Relaxed point defects in Ca3Be2Si4 (P-62m)

Each is one defect in a periodic cell, named by the atoms that it adds and removes. Nearby atoms may have rearranged, and its site needn't be the most stable one. Unless it was free, the lattice is the bulk crystal's, which may come from another functional.

One Ca vacancy (Be12Ca17Si24), relaxed in r2SCAN:
53
Lattice="3.3991 -5.8874 8.7246 -6.7981 0 8.7246 0 0 -26.1737" pbc="T T T"
Ca 1.116 -1.944 -19.63
Ca -2.245 0 -19.635
Be 0.001 -3.919 -17.455
Be -3.39 -1.961 -17.46
Si -1.174 -2.036 -17.476
Si -6.781 0 -17.461
Si -4.429 0 -17.46
Si -0.032 0 -17.46
Ca 1.072 -1.934 -15.268
Be 0.001 -3.918 -13.083
Be -3.392 -1.961 -13.057
Si -1.171 -2.037 -13.053
Si -6.774 0 -13.086
Si -4.423 0 -13.082
Si -0.034 0 -13.068
Ca -2.276 -3.947 -10.906
Ca -2.244 0 -10.891
Si -4.57 -3.856 -8.721
Be 0.009 -3.926 -8.735
Be -3.407 -1.96 -8.715
Si -1.175 -2.038 -8.711
Si -4.478 0 -8.716
Ca -2.241 -3.967 -6.546
Ca 1.13 -1.978 -6.54
Ca -2.252 0 -6.545
Si -4.569 -3.857 -4.369
Be -3.407 -1.96 -4.382
Si -1.18 -2.038 -4.372
Si -4.476 0 -4.369
Be 0.007 -3.926 -4.333
Ca -2.283 -3.943 -2.181
Ca -5.669 -1.943 -2.18
Ca -2.247 0 -2.189
Si -4.573 -3.852 -0.027
Be -0.008 -3.927 0.01
Be -3.398 -1.968 -0.006
Si -1.171 -2.032 0.003
Si -6.792 0 0.001
Si -4.442 0 0.008
Ca -2.327 -3.954 2.181
Ca -2.24 0 2.182
Be -0.008 -3.927 4.342
Si -4.57 -3.85 4.396
Si 2.219 -3.849 4.353
Be -3.398 -1.969 4.366
Si -1.17 -2.031 4.355
Si -6.797 0 4.363
Si -4.448 0 4.355
Ca -2.27 -3.944 6.545
Ca -5.675 -1.94 6.544
Si -4.574 -3.85 8.738
Ca -2.27 -3.91 10.91
Ca -5.64 -1.92 10.903

One Be vacancy (Be11Ca18Si24), relaxed in r2SCAN:
53
Lattice="3.3991 -5.8874 8.7246 -6.7981 0 8.7246 0 0 -26.1737" pbc="T T T"
Be 0.032 -3.911 -17.449
Si -1.166 -2.015 -17.447
Si -4.47 -0.003 -17.447
Be -0.001 -3.923 -13.086
Be -3.399 -1.962 -13.113
Si -1.178 -2.036 -13.083
Si -6.795 0 -13.089
Si -4.446 -0.002 -13.083
Si -0.001 -0.003 -13.089
Ca 1.15 -5.884 -10.898
Ca 1.109 -1.936 -10.884
Ca -2.296 -3.917 -10.848
Ca -5.643 -1.94 -10.848
Ca -2.258 -0.03 -10.848
Si -4.547 -3.871 -8.722
Be -0.028 -3.904 -8.724
Si 2.178 -3.844 -8.727
Si -1.172 -2.003 -8.722
Si -4.478 -0.014 -8.722
Ca 1.152 -5.884 -6.554
Ca -2.296 -3.917 -6.601
Ca -5.644 -1.94 -6.601
Ca 1.113 -1.937 -6.563
Ca -2.257 -0.03 -6.601
Be -0.001 -3.926 -4.361
Si 2.22 -3.853 -4.369
Si -4.573 -3.848 -4.356
Si -1.179 -2.037 -4.356
Si -4.445 -0.003 -4.356
Be -3.399 -1.962 -4.325
Ca -2.276 -3.959 -2.159
Ca 1.122 -1.949 -2.174
Si -3.401 -5.844 -0.001
Be -0.004 -3.959 0
Si -1.159 -2.079 -0.003
Be -3.399 -1.962 -0.003
Si -6.759 -0.02 -0.001
Si -0.037 -0.024 -0.001
Ca -2.278 -3.955 2.162
Ca 1.12 -1.948 2.171
Si 3.397 -5.885 4.36
Be 0.002 -3.925 4.364
Be -3.399 -1.962 4.355
Si -1.173 -2.038 4.356
Ca 1.168 -5.879 6.566
Ca -2.272 -3.941 6.551
Si -1.019 -5.852 8.722
Si -4.561 -3.87 8.727
Be -3.399 -1.962 8.726
Ca 1.165 -5.883 10.887
Ca -2.272 -3.943 10.895
Si -1.048 -5.884 13.08
Si -4.573 -3.849 13.091

One Si vacancy (Be12Ca18Si23), relaxed in r2SCAN:
53
Lattice="3.3991 -5.8874 8.7246 -6.7981 0 8.7246 0 0 -26.1737" pbc="T T T"
Si 0 0 -21.807
Ca 1.132 -1.961 -19.611
Ca -2.264 0 -19.611
Si 2.223 -3.85 -17.45
Si -4.445 0 -17.45
Be 0.014 -3.913 -17.448
Si -1.178 -2.041 -17.449
Be -3.395 -1.944 -17.448
Si 0 0 -17.444
Ca 1.134 -1.964 -15.283
Ca -2.268 0 -15.283
Be 0 -3.929 -13.086
Si 2.225 -3.854 -13.064
Be -3.403 -1.964 -13.086
Si -1.177 -2.039 -13.091
Si -4.45 0 -13.064
Si 0 0 -13.094
Ca 1.121 -1.941 -10.908
Ca -2.241 0 -10.908
Ca -2.297 -3.978 -10.834
Be 0.004 -3.943 -8.724
Si 2.221 -3.846 -8.724
Be -3.417 -1.968 -8.724
Si -1.174 -2.034 -8.721
Si -4.441 0 -8.724
Si 0 0 -8.738
Ca -2.297 -3.979 -6.619
Ca 1.122 -1.944 -6.542
Ca -2.245 0 -6.542
Be -0.004 -3.923 -4.361
Si 2.222 -3.848 -4.366
Be -3.396 -1.965 -4.361
Si -1.178 -2.04 -4.376
Si -4.443 0 -4.366
Si 0 0 -4.374
Ca -2.267 -3.927 -2.162
Ca 1.102 -1.909 -2.11
Ca -2.204 0 -2.11
Be -0.018 -3.919 0.001
Si 2.225 -3.853 0.004
Be -3.385 -1.975 0.001
Si -1.177 -2.038 -0.001
Si -4.449 0 0.004
Ca 1.102 -1.908 2.106
Ca -2.204 0 2.106
Ca -2.265 -3.924 2.166
Si 2.222 -3.848 4.349
Si -4.443 0 4.349
Be 0.003 -3.922 4.364
Be -3.399 -1.958 4.364
Si -1.174 -2.034 4.385
Ca -2.278 -3.946 6.541
Ca -2.277 -3.944 10.907
